Relaxed surfaces of Ti9B16TlCd (P3m1)

Miller indices refer to the conventional cell with roughly a = 3.0 Å, c = 33.2 Å. A slab's termination, or an adsorbate's site, needn't be the most stable one. Unless it was free, the lattice is the bulk crystal's, which may come from another functional.

A (10-16) slab (80 B, 5 Cd, 45 Ti and 5 Tl atoms), relaxed in r2SCAN with the first 51 atoms held:
135
Lattice="3.0406 0 0 0 36.7136 0 0 0 26.5989" pbc="T T F"
B 0 5.744 11.111
B 1.52 28.209 11.125
Ti 0 26.384 11.227
B 1.52 24.549 11.324
Cd 1.52 16.57 11.41
B 0 35.144 11.514
Ti 1.52 33.315 11.614
B 0 31.486 11.715
Tl 1.52 13.376 11.832
B 1.52 5.366 11.903
Ti 0 3.532 12.001
B 1.52 1.708 12.104
B 0 24.173 12.118
Ti 1.52 22.337 12.215
B 0 20.497 12.31
Ti 1.52 10.407 12.362
B 0 8.653 12.498
B 1.52 31.109 12.507
Ti 0 29.279 12.607
B 1.52 27.452 12.709
B 0 1.33 12.896
Ti 1.52 36.217 12.998
B 1.52 20.131 13.108
B 0 34.388 13.098
Ti 0 18.37 13.241
B 1.52 8.279 13.292
Ti 0 6.447 13.391
B 1.52 4.611 13.488
B 0 27.075 13.502
Ti 1.52 25.251 13.604
B 0 23.415 13.701
Cd 0 15.437 13.787
B 1.52 34.01 13.891
Ti 0 32.182 13.991
B 1.52 30.352 14.091
Tl 0 12.242 14.209
B 0 4.233 14.28
Ti 1.52 2.399 14.378
B 0 0.575 14.481
B 1.52 23.04 14.495
Ti 0 21.203 14.592
Ti 0 9.274 14.739
B 1.52 19.364 14.687
B 1.52 7.52 14.875
B 0 29.976 14.884
Ti 1.52 28.146 14.984
B 0 26.319 15.086
B 1.52 0.197 15.273
Ti 0 35.084 15.375
B 0 18.998 15.485
B 1.52 33.254 15.475
B 1.52 3.801 7.598
B 0 22.852 7.646
Ti 1.52 24.515 7.597
Ti 1.52 12.481 7.651
B 0 10.933 7.815
B 1.52 33.212 7.823
Ti 0 31.555 7.894
B 0 3.553 8.044
B 1.52 29.791 8.051
Ti 1.52 1.631 8.303
B 1.52 22.373 8.255
B 0 0.001 8.44
B 1.52 10.442 8.455
Ti 0 20.672 8.573
Ti 0 8.636 8.707
Tl 0 14.799 8.732
B 0 29.328 8.661
B 1.52 6.938 8.82
B 0 25.7 8.933
Ti 1.52 27.526 8.913
Cd 0 17.747 9.016
B 1.52 36.218 9.043
Ti 0 34.382 9.177
B 1.52 32.578 9.386
B 0 6.503 9.481
Ti 1.52 4.682 9.644
B 0 2.82 9.705
B 1.52 25.312 9.732
B 1.52 21.671 9.944
Ti 0 23.497 9.875
Ti 0 11.556 9.989
B 1.52 9.758 10.106
B 0 32.218 10.157
B 0 28.59 10.327
Ti 1.52 30.399 10.276
B 1.52 2.441 10.509
Ti 0 0.616 10.659
B 0 21.289 10.739
B 1.52 35.489 10.693
Ti 1.52 19.543 10.816
B 0 9.403 10.911
Ti 1.52 7.576 11.062
Ti 1.52 17.225 15.575
Ti 1.52 5.308 15.725
B 0 7.142 15.681
B 0 3.485 15.866
Ti 0 24.137 15.94
B 1.52 25.973 15.907
B 1.52 22.302 16.089
Cd 1.52 14.267 16.241
Ti 1.52 31.063 16.323
B 0 32.874 16.273
B 0 29.244 16.442
Ti 0 1.258 16.716
B 1.52 3.113 16.664
Tl 1.52 11.006 16.836
B 0 21.93 16.898
B 1.52 36.155 16.869
Ti 1.52 20.061 16.951
Ti 1.52 8.089 17.137
B 0 18.208 17.089
B 1.52 28.885 17.214
B 0 6.379 17.353
Ti 0 27.078 17.421
B 1.52 25.238 17.554
Ti 1.52 33.942 17.686
B 0 35.772 17.669
B 1.52 17.755 17.778
B 0 32.135 17.938
B 1.52 5.895 17.959
Ti 0 16.189 17.974
Ti 0 4.189 18.076
B 0 24.74 18.161
B 1.52 2.379 18.319
Ti 1.52 23.11 18.297
B 0 21.187 18.549
B 1.52 31.671 18.547
Ti 0 29.906 18.705
B 1.52 28.249 18.776
B 0 1.9 18.944
Cd 0 13.256 18.875
Ti 1.52 0.257 19.002
B 1.52 20.934 18.992
Tl 0 9.927 19.547

A (10-14) slab (80 B, 5 Cd, 45 Ti and 5 Tl atoms), relaxed in r2SCAN with the first 49 atoms held:
135
Lattice="3.0406 0 0 0 34.7736 0 0 0 27.2593" pbc="T T F"
B 1.52 5.799 11.393
B 0 20.323 11.404
B 1.52 23.658 11.543
Ti 1.52 0.672 11.606
Ti 1.52 18.598 11.777
B 1.52 30.319 11.818
Ti 0 10.589 11.995
B 0 33.647 11.955
B 0 5.533 12.229
Ti 0 28.52 12.167
B 1.52 8.87 12.369
B 0 23.395 12.381
B 1.52 26.723 12.517
Ti 1.52 3.73 12.577
Cd 1.52 15.766 12.719
Ti 1.52 21.589 12.728
B 1.52 33.382 12.792
B 0 1.936 12.928
B 0 19.779 13.074
Ti 0 31.584 13.141
B 0 8.608 13.207
B 0 26.459 13.354
B 1.52 29.786 13.491
Ti 1.52 6.806 13.555
Tl 1.52 12.66 13.574
Ti 1.52 24.665 13.705
B 1.52 1.67 13.765
B 0 5.001 13.903
B 1.52 19.526 13.914
B 0 22.861 14.053
Ti 0 34.648 14.115
Ti 0 17.8 14.286
B 0 29.521 14.328
Ti 1.52 9.792 14.504
B 1.52 32.85 14.465
B 1.52 4.735 14.739
Ti 1.52 27.722 14.677
B 0 8.072 14.879
B 1.52 22.597 14.89
B 0 25.926 15.027
Ti 0 2.932 15.087
Cd 0 14.969 15.229
Ti 0 20.791 15.237
B 0 32.584 15.301
B 1.52 1.138 15.438
B 1.52 18.982 15.583
B 1.52 7.81 15.717
Ti 1.52 30.786 15.651
B 1.52 25.661 15.864
B 1.52 10.287 7.571
Ti 1.52 5.217 7.69
Tl 1.52 14.151 7.749
Cd 1.52 17.319 7.774
B 1.52 28.188 7.761
B 1.52 0.065 7.859
Ti 1.52 23.093 7.854
B 0 3.641 7.975
B 0 10.125 8.092
B 0 21.478 8.14
Ti 0 33.214 8.164
B 0 28.016 8.252
Ti 1.52 8.333 8.595
B 1.52 31.496 8.554
B 1.52 3.219 8.656
B 1.52 21.086 8.814
Ti 1.52 26.19 8.766
B 0 6.551 8.87
Ti 0 1.412 9.04
B 0 24.42 9.025
B 0 31.15 9.247
Ti 0 19.409 9.268
Ti 1.52 11.364 9.421
B 1.52 34.425 9.498
B 1.52 6.296 9.709
Ti 1.52 29.354 9.655
B 0 9.657 9.841
B 1.52 24.158 9.867
B 0 27.523 9.993
Ti 0 4.516 10.109
Cd 0 16.518 10.238
Ti 0 22.391 10.266
B 0 34.17 10.313
B 1.52 2.697 10.385
B 1.52 20.57 10.56
B 1.52 9.399 10.678
Tl 0 13.563 10.745
Ti 1.52 32.386 10.682
B 1.52 27.252 10.834
Ti 0 7.589 11.049
B 0 30.599 10.976
B 0 2.45 11.231
Ti 0 25.447 11.196
B 0 29.009 16.026
Ti 0 6.011 16.051
Ti 0 23.885 16.213
B 0 0.856 16.278
B 1.52 4.197 16.42
Tl 0 11.778 16.383
B 0 18.708 16.419
B 1.52 22.075 16.571
Ti 1.52 33.844 16.574
Ti 1.52 16.966 16.768
B 1.52 28.761 16.871
B 0 32.061 16.944
Ti 0 8.97 17.087
Ti 0 26.938 17.147
B 0 3.927 17.26
B 1.52 7.246 17.379
B 0 21.808 17.411
B 1.52 25.17 17.545
Ti 1.52 2.091 17.596
Ti 1.52 19.981 17.736
B 1.52 31.806 17.758
B 0 0.305 18.008
Cd 1.52 14.027 18.041
B 0 18.195 18.118
B 0 6.996 18.237
Ti 0 30.048 18.219
B 0 24.902 18.386
Ti 1.52 5.245 18.496
Ti 1.52 23.139 18.641
B 1.52 28.242 18.603
B 1.52 34.735 18.703
B 1.52 17.825 18.865
B 0 3.419 19.001
B 0 21.3 19.145
Ti 0 33.018 19.092
Ti 0 16.295 19.175
Ti 1.52 8.321 19.324
B 0 27.821 19.281
Tl 1.52 11.22 19.364
B 1.52 31.394 19.397
B 1.52 3.232 19.492
B 1.52 21.143 19.636
Ti 1.52 26.241 19.561

A (10-16) slab (80 B, 5 Cd, 45 Ti and 5 Tl atoms), relaxed in r2SCAN with the first 49 atoms held:
135
Lattice="3.0406 0 0 0 36.7136 0 0 0 26.4823" pbc="T T F"
Ti 1.52 25.879 11.107
B 0 24.052 11.208
B 1.52 34.644 11.396
Ti 0 32.817 11.498
B 0 16.731 11.608
B 1.52 30.988 11.598
Ti 1.52 14.971 11.741
B 0 4.879 11.792
Ti 1.52 3.047 11.891
B 0 1.211 11.988
B 1.52 23.676 12.001
Ti 0 21.851 12.104
B 1.52 20.016 12.201
Cd 1.52 12.037 12.287
B 0 30.611 12.39
Ti 1.52 28.782 12.491
B 0 26.953 12.591
Tl 1.52 8.843 12.709
B 1.52 0.833 12.78
Ti 0 35.713 12.878
B 0 19.64 12.995
B 1.52 33.888 12.981
Ti 1.52 17.804 13.092
Ti 1.52 5.875 13.239
B 0 15.964 13.187
B 0 4.12 13.375
B 1.52 26.576 13.384
Ti 0 24.746 13.484
B 1.52 22.919 13.585
B 0 33.511 13.773
Ti 1.52 31.684 13.875
B 1.52 15.598 13.985
B 0 29.855 13.975
Ti 0 13.837 14.118
B 1.52 3.746 14.169
Ti 0 1.914 14.267
B 1.52 0.078 14.365
B 0 22.543 14.378
Ti 1.52 20.718 14.481
B 0 18.882 14.578
Cd 0 10.904 14.664
B 1.52 29.477 14.767
Ti 0 27.649 14.868
B 1.52 25.82 14.968
Tl 0 7.71 15.086
B 0 36.414 15.157
Ti 1.52 34.58 15.255
B 1.52 18.507 15.372
B 0 32.755 15.358
Tl 1.52 11.069 7.086
B 1.52 22.347 7.537
Ti 0 23.99 7.479
Cd 1.52 14.223 7.595
B 0 32.731 7.708
Ti 1.52 31.067 7.78
B 0 29.298 7.932
B 1.52 2.975 8.106
Ti 0 1.312 8.168
B 0 21.868 8.163
B 1.52 36.312 8.317
Ti 1.52 8.035 8.437
Ti 1.52 20.054 8.408
B 0 18.36 8.525
B 1.52 28.833 8.54
B 0 6.507 8.675
B 1.52 25.191 8.811
Ti 0 27.021 8.79
B 0 35.801 8.914
Ti 1.52 33.917 9.049
B 1.52 17.858 9.121
B 1.52 5.993 9.311
B 0 32.093 9.269
Ti 0 16.13 9.355
Ti 0 4.128 9.463
B 0 24.808 9.612
B 1.52 2.316 9.662
B 0 21.135 9.817
Ti 1.52 22.991 9.766
Cd 0 13.114 9.944
Tl 0 10.108 9.971
B 1.52 31.731 10.039
B 1.52 28.09 10.203
Ti 0 29.906 10.156
B 0 1.949 10.433
Ti 1.52 0.119 10.548
B 1.52 20.762 10.616
B 0 35.006 10.567
B 1.52 17.102 10.799
Ti 0 18.939 10.759
Ti 0 7.018 10.852
B 1.52 5.246 10.961
B 0 27.707 10.994
Ti 0 16.674 15.418
Ti 0 4.732 15.637
B 1.52 14.846 15.57
B 1.52 2.976 15.758
Ti 1.52 23.632 15.822
B 0 25.47 15.786
B 0 21.807 15.973
Ti 0 30.565 16.203
B 1.52 32.392 16.186
B 1.52 28.743 16.324
B 0 14.49 16.376
Ti 1.52 12.695 16.492
Ti 1.52 0.775 16.6
B 0 2.592 16.552
B 0 35.664 16.713
Ti 0 19.566 16.838
B 1.52 21.428 16.778
B 1.52 17.741 17.001
B 0 28.373 17.093
Ti 1.52 26.572 17.295
Cd 1.52 9.544 17.362
B 0 24.743 17.44
B 1.52 35.295 17.481
B 0 17.304 17.66
Ti 0 33.476 17.698
Ti 1.52 15.607 17.782
B 1.52 31.604 17.841
Ti 1.52 3.556 17.95
Tl 1.52 6.523 17.974
B 0 13.798 18.033
B 1.52 24.246 18.041
B 0 1.841 18.24
Ti 0 22.617 18.181
B 1.52 20.695 18.438
B 0 31.092 18.434
Ti 1.52 29.383 18.589
Ti 0 11.723 18.749
B 1.52 13.288 18.669
B 0 27.726 18.653
B 1.52 1.373 18.831
B 0 20.45 18.885
B 1.52 34.653 19.041
Ti 0 36.308 18.974

A (10-12) slab (64 B, 4 Cd, 36 Ti and 4 Tl atoms), relaxed in r2SCAN with the first 50 atoms held:
108
Lattice="3.0406 0 0 0 33.5558 0 0 0 28.1757" pbc="T T F"
Ti 0 8.706 11.938
B 0 30.868 11.905
B 1.52 3.797 12.047
Ti 1.52 25.974 12.016
B 0 21.048 12.122
B 0 0.487 12.409
Ti 0 11.8 12.43
Cd 1.52 17.027 12.371
Ti 1.52 29.141 12.519
B 1.52 6.973 12.551
B 0 24.241 12.629
B 0 3.66 12.913
B 1.52 20.923 12.991
Ti 1.52 32.317 13.024
B 1.52 10.156 13.057
B 0 27.418 13.134
B 0 6.836 13.418
Ti 1.52 1.936 13.528
B 1.52 24.106 13.496
Ti 0 19.272 13.617
B 0 30.591 13.638
Tl 1.52 14.083 13.681
B 0 10.023 13.925
Ti 1.52 5.105 14.032
B 1.52 27.281 14.001
B 0 0.21 14.143
Ti 0 22.372 14.11
Ti 1.52 8.293 14.539
B 1.52 30.455 14.505
B 0 3.384 14.647
Ti 0 25.561 14.616
B 1.52 20.635 14.722
B 1.52 0.073 15.01
Ti 1.52 11.387 15.03
Cd 0 16.614 14.972
Ti 0 28.728 15.12
B 0 6.56 15.152
B 1.52 23.828 15.23
B 1.52 3.246 15.514
B 0 20.51 15.591
Ti 0 31.904 15.624
B 0 9.743 15.658
B 1.52 27.004 15.735
B 1.52 6.422 16.019
Ti 0 1.523 16.129
B 0 23.693 16.097
Ti 1.52 18.859 16.218
B 1.52 30.178 16.239
Tl 0 13.67 16.282
B 1.52 9.609 16.525
B 1.52 7.673 7.631
B 0 7.534 8.131
B 1.52 10.944 8.15
B 0 10.924 8.675
Ti 1.52 5.791 8.927
Ti 1.52 9.094 9.36
B 0 4.252 9.539
Cd 0 17.661 9.689
B 0 7.323 9.933
Ti 1.52 12.257 9.905
B 1.52 3.975 10.258
B 1.52 24.571 10.305
B 0 10.596 10.452
Tl 0 14.723 10.504
B 1.52 7.213 10.812
B 0 24.446 10.823
B 1.52 27.794 10.775
Ti 0 2.3 11.014
Ti 1.52 19.677 11.127
B 1.52 10.438 11.319
B 0 27.7 11.331
B 1.52 30.959 11.313
Ti 0 5.51 11.484
B 1.52 0.714 11.608
Ti 1.52 22.748 11.602
Ti 0 4.665 16.571
B 0 26.877 16.582
Ti 1.52 21.97 16.699
B 1.52 33.377 16.752
Ti 0 7.909 16.986
B 0 30.041 17.086
Ti 1.52 25.153 17.206
B 1.52 3.041 17.34
B 0 20.241 17.326
Ti 0 10.987 17.535
B 0 33.246 17.622
Ti 1.52 28.327 17.709
Cd 1.52 16.072 17.803
B 0 23.424 17.845
B 0 2.746 18.068
B 1.52 20.104 18.188
Ti 1.52 31.49 18.181
B 0 26.608 18.324
Ti 1.52 1.138 18.666
B 1.52 23.322 18.719
Ti 0 18.441 18.767
B 0 29.795 18.831
Ti 0 21.567 19.237
B 1.52 26.471 19.209
Tl 1.52 13.121 19.251
B 0 33.021 19.42
Ti 0 24.793 19.671
B 1.52 29.639 19.71
B 1.52 19.827 19.974
B 1.52 32.725 20.149
Ti 0 27.945 20.169
B 0 19.755 20.49
Ti 0 31.169 20.665

A (10-14) slab (80 B, 5 Cd, 45 Ti and 5 Tl atoms), relaxed in r2SCAN with the first 47 atoms held:
135
Lattice="3.0406 0 0 0 34.7736 0 0 0 27.111" pbc="T T F"
B 1.52 22.063 11.395
Ti 1.52 33.85 11.457
Ti 1.52 17.002 11.629
B 1.52 28.723 11.67
Ti 0 8.994 11.846
B 0 32.052 11.807
Ti 0 26.924 12.019
B 0 3.937 12.081
B 1.52 7.275 12.221
B 0 21.8 12.232
Ti 1.52 2.134 12.429
B 1.52 25.128 12.369
Cd 1.52 14.171 12.571
Ti 1.52 19.993 12.579
B 1.52 31.787 12.643
B 0 0.341 12.78
B 0 18.184 12.925
Ti 0 29.989 12.993
B 0 7.013 13.059
B 0 24.864 13.206
B 1.52 28.191 13.342
Ti 1.52 5.211 13.407
Tl 1.52 11.064 13.425
B 1.52 0.075 13.617
Ti 1.52 23.07 13.557
B 0 3.406 13.754
B 1.52 17.931 13.766
B 0 21.265 13.904
Ti 0 33.053 13.967
Ti 0 16.205 14.138
B 0 27.926 14.179
B 1.52 31.254 14.316
Ti 1.52 8.196 14.356
Ti 1.52 26.127 14.529
B 1.52 3.14 14.591
B 0 6.477 14.73
B 1.52 21.002 14.742
Ti 0 1.337 14.939
B 0 24.33 14.879
Cd 0 13.373 15.08
Ti 0 19.196 15.089
B 0 30.989 15.153
B 1.52 34.317 15.29
B 1.52 17.387 15.435
Ti 1.52 29.191 15.503
B 1.52 6.215 15.568
B 1.52 24.066 15.716
Ti 1.52 3.641 7.554
Tl 1.52 12.596 7.596
Cd 1.52 15.728 7.64
B 1.52 26.592 7.613
Ti 1.52 21.498 7.705
B 1.52 33.249 7.711
B 0 2.06 7.831
B 0 19.882 7.988
Ti 0 31.618 8.016
B 0 8.418 8.082
B 0 26.42 8.104
Ti 1.52 6.809 8.419
B 1.52 29.902 8.405
B 1.52 1.638 8.515
Ti 1.52 24.594 8.618
B 0 4.988 8.726
B 1.52 19.489 8.661
B 0 22.824 8.877
Ti 0 34.594 8.883
Ti 1.52 9.637 9.058
Ti 0 17.812 9.114
B 0 29.557 9.1
B 1.52 32.831 9.349
Ti 1.52 27.759 9.506
B 1.52 4.718 9.568
B 0 8.036 9.739
B 1.52 22.562 9.719
B 0 25.927 9.845
Ti 0 2.936 9.962
Cd 0 14.879 10.103
Ti 0 20.793 10.116
B 1.52 1.108 10.237
B 0 32.578 10.164
B 1.52 18.972 10.406
Tl 0 11.858 10.541
Ti 1.52 30.793 10.534
B 1.52 7.805 10.556
B 1.52 25.656 10.686
B 0 29.003 10.828
Ti 0 5.993 10.9
Ti 0 23.851 11.047
B 0 0.858 11.083
B 0 18.714 11.242
B 1.52 4.203 11.258
Ti 0 4.408 15.913
B 0 27.414 15.878
Ti 0 22.29 16.065
B 0 34.032 16.125
Tl 0 10.203 16.249
B 1.52 2.605 16.288
B 0 17.114 16.272
B 1.52 20.481 16.423
Ti 1.52 32.244 16.423
Ti 1.52 15.374 16.622
B 1.52 27.166 16.723
B 0 30.464 16.795
Ti 0 7.402 16.854
Ti 0 25.343 16.998
B 0 2.346 17.146
B 1.52 5.701 17.214
B 0 20.214 17.263
Ti 1.52 0.484 17.417
B 1.52 23.575 17.397
Ti 1.52 18.386 17.588
B 1.52 30.211 17.609
Cd 1.52 12.415 17.925
B 0 33.481 17.853
B 0 5.43 18.018
B 0 16.601 17.972
Ti 0 28.454 18.071
B 0 23.307 18.237
Ti 1.52 3.7 18.463
Ti 1.52 21.544 18.492
B 1.52 26.647 18.454
B 1.52 33.146 18.549
B 1.52 16.233 18.719
B 0 1.798 18.881
Ti 0 31.425 18.942
Ti 0 14.702 19.031
B 0 19.706 18.997
B 0 26.225 19.132
Tl 1.52 9.434 19.224
B 1.52 29.8 19.248
B 1.52 1.571 19.344
Ti 1.52 6.462 19.405
Ti 1.52 24.645 19.413
B 1.52 19.548 19.488
B 0 4.99 19.647
